Relaxed structures from a DFT study of O at the asymmetric 52.2° grain boundary (3 -4 0)/(2 -11 10) (Σ75) in fcc Cu

They can include metastable forms and reference structures, such as a clean host or a free molecule. Learned potentials proposed many of the starting structures, and made any amorphous part.

A form of the boundary (Cu249O16), relaxed in r2SCAN:
265
Lattice="9.1162 0 -0.008 2.1037 10.5187 0.0037 3.4879 -0.1573 31.5797" pbc="T T T"
Cu 0 0 0
Cu 9.815 3.497 0.009
Cu 6.664 0.487 0.386
Cu 7.362 3.99 0.377
Cu 8.068 7.513 0.36
Cu 4.201 0.977 0.704
Cu 4.903 4.482 0.697
Cu 5.613 8.007 0.694
Cu 2.448 4.976 1.047
Cu 1.744 1.464 1.071
Cu 3.157 8.495 1.051
Cu 9.112 5.467 1.444
Cu 9.822 8.99 1.446
Cu 8.409 1.953 1.457
Cu 5.964 2.438 1.809
Cu 6.657 5.958 1.795
Cu 7.365 9.477 1.806
Cu 3.492 2.932 2.126
Cu 4.207 6.455 2.114
Cu 4.901 9.969 2.132
Cu 1.04 3.425 2.503
Cu 1.748 6.946 2.47
Cu 2.446 10.449 2.515
Cu 8.408 7.444 2.829
Cu 7.014 0.411 2.932
Cu 7.71 3.923 2.879
Cu 4.552 0.914 3.203
Cu 5.253 4.396 3.181
Cu 5.956 7.935 3.189
Cu 2.807 4.897 3.529
Cu 3.496 8.421 3.542
Cu 2.081 1.407 3.602
Cu 9.471 5.4 3.939
Cu 8.748 1.886 3.975
Cu 10.164 8.893 3.986
Cu 6.332 2.388 4.339
Cu 6.994 5.901 4.283
Cu 7.706 9.408 4.328
Cu 3.835 2.87 4.616
Cu 4.542 6.372 4.586
Cu 5.233 9.894 4.622
Cu 2.118 6.822 4.931
Cu 1.389 3.414 5
Cu 2.78 10.358 5.03
Cu 8.696 7.34 5.273
Cu 8.093 3.95 5.414
Cu 7.341 0.331 5.515
Cu 4.895 0.855 5.686
Cu 5.606 4.388 5.666
Cu 6.273 7.877 5.707
Cu 3.79 8.323 6.016
Cu 2.422 1.358 6.117
Cu 3.109 4.841 6.093
Cu 9.04 1.866 6.377
Cu 9.814 5.498 6.525
Cu 10.473 8.436 6.51
Cu 6.642 2.469 6.814
Cu 7.334 5.917 6.785
Cu 8.018 9.237 6.853
Cu 4.854 6.264 6.994
Cu 4.224 2.889 7.069
Cu 5.631 9.777 7.082
Cu 1.66 3.364 7.436
O 9.913 10.087 7.438
Cu 11.805 10.275 7.585
O 2.32 0.422 7.984
O 10.151 6.743 8.034
Cu 5.303 0.893 8.078
O 9.248 2.412 8.237
Cu 5.758 4.318 8.343
Cu 2.846 6.973 8.261
Cu 8.303 4.004 8.354
Cu 6.395 7.837 8.485
O 7.311 5.546 8.715
O 4.671 7.118 8.746
Cu 3.281 4.414 8.751
O 8.047 8.662 8.776
Cu 3.251 1.843 9.018
Cu 6.797 2.267 9.442
O 11.859 9.269 9.351
Cu 9.243 10.331 9.388
Cu 10.183 5.31 9.55
Cu 9.556 7.694 9.659
Cu 10.276 2.837 9.92
Cu 1.599 0.328 10.047
Cu 4.526 5.801 10.278
Cu 4.193 8.319 10.278
Cu 4.74 3.283 10.378
Cu 5.052 0.815 10.526
Cu 7.769 6.199 10.584
Cu 7.43 8.82 10.639
Cu 8.199 3.779 10.895
Cu 8.534 1.289 10.98
Cu 10.956 9.296 11.059
Cu 2.648 4.335 11.248
Cu 11.397 6.81 11.178
Cu 2.948 1.826 11.47
Cu 5.447 9.877 11.645
Cu 6.118 4.791 11.836
Cu 5.815 7.333 11.761
Cu 6.474 2.323 11.939
Cu 8.91 10.333 11.987
Cu 9.633 5.34 12.14
Cu 9.234 7.805 12.099
Cu 9.982 2.838 12.385
Cu 10.31 0.337 12.504
Cu 4.021 5.863 12.73
Cu 3.668 8.366 12.657
Cu 4.357 3.357 12.882
Cu 4.725 0.875 13.024
Cu 7.186 8.882 13.12
Cu 7.546 6.342 13.178
Cu 7.885 3.866 13.361
Cu 8.214 1.356 13.48
Cu 10.648 9.371 13.547
Cu 11.013 6.876 13.675
Cu 11.374 4.384 13.795
Cu 2.611 1.885 13.962
Cu 5.065 9.911 14.107
Cu 5.423 7.395 14.215
Cu 5.763 4.904 14.327
Cu 6.119 2.408 14.433
Cu 8.569 10.42 14.536
Cu 8.917 7.898 14.641
Cu 9.285 5.402 14.736
Cu 9.626 2.907 14.89
Cu 9.965 0.402 14.997
Cu 12.418 8.426 15.126
Cu 3.654 5.926 15.243
Cu 4.01 3.434 15.389
Cu 4.369 0.933 15.522
Cu 6.824 8.943 15.608
Cu 7.174 6.434 15.717
Cu 7.506 3.944 15.866
Cu 7.856 1.436 15.975
Cu 10.311 9.445 16.061
Cu 10.67 6.944 16.194
Cu 11.026 4.452 16.34
Cu 2.262 1.953 16.456
Cu 4.716 9.976 16.586
Cu 5.054 7.471 16.693
Cu 5.395 4.976 16.847
Cu 5.764 2.48 16.942
Cu 6.111 -0.042 17.047
Cu 8.562 7.97 17.15
Cu 8.917 5.474 17.256
Cu 9.257 2.983 17.368
Cu 9.616 0.467 17.476
Cu 12.069 8.493 17.621
Cu 3.306 5.994 17.787
Cu 3.667 3.502 17.908
Cu 4.032 1.007 18.036
Cu 6.466 9.022 18.103
Cu 6.796 6.512 18.222
Cu 7.135 4.036 18.405
Cu 7.494 1.496 18.463
Cu 9.956 9.503 18.559
Cu 10.324 7.021 18.701
Cu 11.012 2.012 18.926
Cu 10.66 4.515 18.853
Cu 4.37 10.041 19.079
Cu 4.698 7.54 19.198
Cu 5.047 5.038 19.443
Cu 5.446 2.573 19.484
Cu 5.77 0.046 19.596
Cu 8.206 8.055 19.644
Cu 8.563 5.587 19.747
Cu 8.866 3.045 19.822
Cu 9.233 0.501 19.938
Cu 11.732 8.552 20.113
Cu 12.032 6.043 20.335
Cu 3.283 3.569 20.405
Cu 3.725 1.082 20.524
Cu 6.146 9.089 20.603
Cu 6.481 6.599 20.688
Cu 7.25 1.558 20.944
Cu 6.911 4.179 20.999
Cu 9.628 9.563 21.057
Cu 9.94 7.095 21.205
Cu 10.487 2.059 21.305
Cu 10.154 4.577 21.305
Cu 13.081 10.05 21.536
Cu 4.404 7.541 21.663
Cu 5.124 2.684 21.923
Cu 4.497 5.068 22.033
Cu 7.883 8.111 22.141
Cu 5.437 0.047 22.195
O 2.821 1.109 22.231
Cu 11.429 8.535 22.565
O 6.633 1.716 22.807
O 10.01 3.26 22.837
Cu 11.399 5.964 22.832
O 7.369 4.832 22.868
Cu 8.285 2.541 23.098
Cu 8.922 6.06 23.24
Cu 6.378 6.374 23.229
Cu 11.834 3.405 23.322
O 5.432 7.966 23.346
O 4.529 3.635 23.549
Cu 9.377 9.485 23.505
O 12.36 9.956 23.599
Cu 2.875 0.103 23.997
O 4.767 0.291 24.145
Cu 13.02 7.014 24.147
Cu 9.05 0.601 24.5
Cu 10.456 7.489 24.514
Cu 9.827 4.114 24.589
Cu 6.662 1.141 24.73
Cu 7.346 4.461 24.798
Cu 8.038 7.909 24.769
Cu 4.207 1.942 25.073
Cu 4.867 4.88 25.058
Cu 5.64 8.512 25.206
Cu 11.571 5.537 25.49
Cu 12.258 9.02 25.466
Cu 10.89 2.055 25.567
Cu 8.407 2.501 25.876
Cu 9.074 5.99 25.917
Cu 9.785 9.523 25.897
Cu 7.339 10.047 26.068
Cu 6.588 6.428 26.169
Cu 5.984 3.038 26.31
Cu 11.9 0.02 26.553
Cu 13.291 6.964 26.583
Cu 12.563 3.556 26.652
Cu 9.447 0.484 26.961
Cu 10.139 4.006 26.997
Cu 10.845 7.508 26.967
Cu 8.348 7.99 27.244
Cu 6.974 0.97 27.255
Cu 7.687 4.477 27.3
Cu 4.516 1.486 27.597
Cu 5.209 4.978 27.644
Cu 5.932 8.492 27.608
Cu 11.184 1.957 28.04
Cu 12.599 8.971 27.981
Cu 11.873 5.481 28.054
Cu 8.725 2.443 28.394
Cu 9.427 5.982 28.402
Cu 10.128 9.464 28.38
Cu 6.97 6.455 28.704
Cu 7.666 9.967 28.651
Cu 6.272 2.934 28.754
Cu 12.235 -0.071 29.068
Cu 12.932 3.432 29.113
Cu 13.64 6.953 29.08
Cu 9.779 0.409 29.451
Cu 10.473 3.923 29.469
Cu 11.188 7.446 29.457
Cu 7.315 0.901 29.777
Cu 8.023 4.42 29.787
Cu 8.717 7.94 29.773
Cu 4.858 1.388 30.137
Cu 5.568 4.911 30.139
Cu 6.272 8.425 30.126
Cu 11.523 1.883 30.531
Cu 12.232 5.402 30.536
Cu 12.936 8.914 30.512
Cu 9.068 2.371 30.888
Cu 9.777 5.896 30.886
Cu 10.479 9.401 30.879
Cu 6.612 2.865 31.223
Cu 7.318 6.388 31.206
Cu 8.016 9.891 31.197
Cu 13.981 6.881 31.566
